Relaxed surfaces of CrP2 (C2/m)

Miller indices refer to the conventional cell with roughly a = 8.2 Å, b = 3.0 Å, c = 7.1 Å, beta = 119.5°. A slab's termination, or an adsorbate's site, needn't be the most stable one. Unless it was free, the lattice is the bulk crystal's, which may come from another functional.

A (20-1) slab (6 Cr and 12 P atoms), relaxed in RPBE:
18
Lattice="3.034 0 0 1.517 6.2316 0 0 0 24.9324" pbc="T T F"
P 3.034 0.796 7.105
P 1.517 3.606 7.311
Cr 3.034 5.309 8.014
Cr 1.517 1.657 8.844
P 3.034 3.392 9.294
P 1.517 6.114 9.618
P 1.517 1.308 11.234
P 3.034 4.004 11.465
Cr 1.517 5.731 12.018
Cr 3.034 2.123 12.914
P 1.517 3.85 13.468
P 1.517 0.315 13.699
P 3.034 1.74 15.314
P 1.517 4.463 15.639
Cr 3.034 6.197 16.088
Cr 1.517 2.545 16.918
P 3.034 4.248 17.622
P 3.034 0.826 17.827

A (20-1) slab with C added as an adsorbate (1 C, 12 Cr and 24 P atoms), relaxed in RPBE with the first 18 atoms held:
37
Lattice="6.0679 0 0 1.517 6.2316 0 0 0 24.9324" pbc="T T F"
P 3.034 0.796 5.855
P 6.068 0.796 5.855
P 1.517 3.606 6.061
P 4.551 3.606 6.061
Cr 3.034 5.309 6.764
Cr 6.068 5.309 6.764
Cr 1.517 1.657 7.594
Cr 4.551 1.657 7.594
P 3.034 3.392 8.044
P 6.068 3.392 8.044
P 1.517 6.114 8.368
P 4.551 6.114 8.368
P 1.517 1.308 9.984
P 4.551 1.308 9.984
P 3.034 4.004 10.215
P 6.068 4.004 10.215
Cr 1.517 5.731 10.768
Cr 4.551 5.731 10.768
Cr 3.037 2.133 11.68
Cr 6.062 2.131 11.667
P 1.505 3.85 12.239
P 4.559 3.861 12.237
P 1.516 0.321 12.403
P 4.551 0.316 12.46
P 6.074 1.728 14.054
P 3.05 1.754 14.086
P 1.561 4.405 14.414
P 4.505 4.408 14.411
Cr 3.014 6.212 14.738
Cr 6.086 6.157 14.886
Cr 4.561 2.543 15.715
Cr 1.551 2.47 15.778
P 6.104 4.174 16.282
P 0.159 0.619 16.54
P 2.845 0.569 16.583
C 3.002 5.565 16.741
P 3.04 3.769 16.994

A (20-1) slab with O added as an adsorbate (12 Cr, 1 O and 24 P atoms), relaxed in RPBE with the first 18 atoms held:
37
Lattice="6.0679 0 0 1.517 6.2316 0 0 0 24.9324" pbc="T T F"
P 3.034 0.796 5.855
P 6.068 0.796 5.855
P 1.517 3.606 6.061
P 4.551 3.606 6.061
Cr 3.034 5.309 6.764
Cr 6.068 5.309 6.764
Cr 1.517 1.657 7.594
Cr 4.551 1.657 7.594
P 3.034 3.392 8.044
P 6.068 3.392 8.044
P 1.517 6.114 8.368
P 4.551 6.114 8.368
P 1.517 1.308 9.984
P 4.551 1.308 9.984
P 3.034 4.004 10.215
P 6.068 4.004 10.215
Cr 1.517 5.731 10.768
Cr 4.551 5.731 10.768
Cr 3.033 2.129 11.674
Cr 6.066 2.126 11.666
P 1.513 3.849 12.211
P 4.555 3.851 12.208
P 1.518 0.319 12.438
P 4.548 0.316 12.446
P 3.035 1.734 14.062
P 6.063 1.718 14.086
P 1.537 4.448 14.368
P 4.531 4.451 14.359
Cr 3.024 6.189 14.811
Cr 6.078 6.169 14.841
Cr 1.534 2.559 15.72
Cr 4.529 2.577 15.726
P 6.079 4.224 16.28
P 3.009 4.384 16.404
P 6.075 0.759 16.568
P 3.027 0.223 16.696
O 3.039 1.867 16.969

A (20-1) slab with O added as an adsorbate (12 Cr, 1 O and 24 P atoms), relaxed in RPBE with the first 18 atoms held:
37
Lattice="6.0679 0 0 1.517 6.2316 0 0 0 24.9324" pbc="T T F"
P 3.034 0.796 5.855
P 6.068 0.796 5.855
P 1.517 3.606 6.061
P 4.551 3.606 6.061
Cr 3.034 5.309 6.764
Cr 6.068 5.309 6.764
Cr 1.517 1.657 7.594
Cr 4.551 1.657 7.594
P 3.034 3.392 8.044
P 6.068 3.392 8.044
P 1.517 6.114 8.368
P 4.551 6.114 8.368
P 1.517 1.308 9.984
P 4.551 1.308 9.984
P 3.034 4.004 10.215
P 6.068 4.004 10.215
Cr 1.517 5.731 10.768
Cr 4.551 5.731 10.768
Cr 3.036 2.131 11.67
Cr 6.067 2.13 11.656
P 1.515 3.855 12.243
P 4.557 3.858 12.255
P 1.516 0.326 12.436
P 4.548 0.312 12.441
P 6.065 1.67 14.03
P 3.034 1.774 14.079
P 1.556 4.457 14.429
P 4.518 4.463 14.447
Cr 3.003 6.231 14.791
Cr 6.093 6.195 14.802
Cr 1.502 2.528 15.691
Cr 4.577 2.481 15.708
P 6.063 4.213 16.335
P 6.109 0.79 16.49
P 2.987 0.757 16.575
P 3.008 2.996 17.354
O 3.033 3.37 18.8

A (20-1) slab with O added as an adsorbate (12 Cr, 1 O and 24 P atoms), relaxed in RPBE with the first 18 atoms held:
37
Lattice="6.0679 0 0 1.517 6.2316 0 0 0 24.9324" pbc="T T F"
P 3.034 0.796 5.855
P 6.068 0.796 5.855
P 1.517 3.606 6.061
P 4.551 3.606 6.061
Cr 3.034 5.309 6.764
Cr 6.068 5.309 6.764
Cr 1.517 1.657 7.594
Cr 4.551 1.657 7.594
P 3.034 3.392 8.044
P 6.068 3.392 8.044
P 1.517 6.114 8.368
P 4.551 6.114 8.368
P 1.517 1.308 9.984
P 4.551 1.308 9.984
P 3.034 4.004 10.215
P 6.068 4.004 10.215
Cr 1.517 5.731 10.768
Cr 4.551 5.731 10.768
Cr 3.034 2.124 11.666
Cr 6.067 2.124 11.663
P 1.515 3.847 12.211
P 4.552 3.85 12.211
P 1.512 0.319 12.447
P 4.555 0.321 12.448
P 3.045 1.729 14.064
P 6.061 1.726 14.065
P 4.547 4.495 14.343
P 1.523 4.466 14.381
Cr 3.02 6.206 14.845
Cr 6.083 6.206 14.849
Cr 1.526 2.488 15.634
Cr 4.544 2.558 15.691
P 6.102 4.271 16.345
P 3.008 4.283 16.386
P 3.065 0.865 16.637
P 6.035 0.897 16.612
O 1.508 3.899 17.28

A (20-1) slab (12 Cr and 24 P atoms), relaxed in RPBE with the first 18 atoms held:
36
Lattice="6.0679 0 0 1.517 6.2316 0 0 0 24.9324" pbc="T T F"
P 3.034 0.796 5.855
P 6.068 0.796 5.855
P 1.517 3.606 6.061
P 4.551 3.606 6.061
Cr 3.034 5.309 6.764
Cr 6.068 5.309 6.764
Cr 1.517 1.657 7.594
Cr 4.551 1.657 7.594
P 3.034 3.392 8.044
P 6.068 3.392 8.044
P 1.517 6.114 8.368
P 4.551 6.114 8.368
P 1.517 1.308 9.984
P 4.551 1.308 9.984
P 3.034 4.004 10.215
P 6.068 4.004 10.215
Cr 1.517 5.731 10.768
Cr 4.551 5.731 10.768
Cr 3.033 2.124 11.664
Cr 6.067 2.124 11.664
P 1.517 3.851 12.219
P 4.551 3.851 12.219
P 1.516 0.317 12.449
P 4.55 0.317 12.449
P 3.033 1.74 14.065
P 6.068 1.74 14.065
P 1.515 4.462 14.39
P 4.548 4.462 14.39
Cr 3.033 6.198 14.838
Cr 6.066 6.198 14.838
Cr 1.516 2.546 15.669
Cr 4.55 2.545 15.669
P 3.034 4.248 16.373
P 6.068 4.248 16.373
P 3.031 0.828 16.576
P 6.065 0.828 16.576
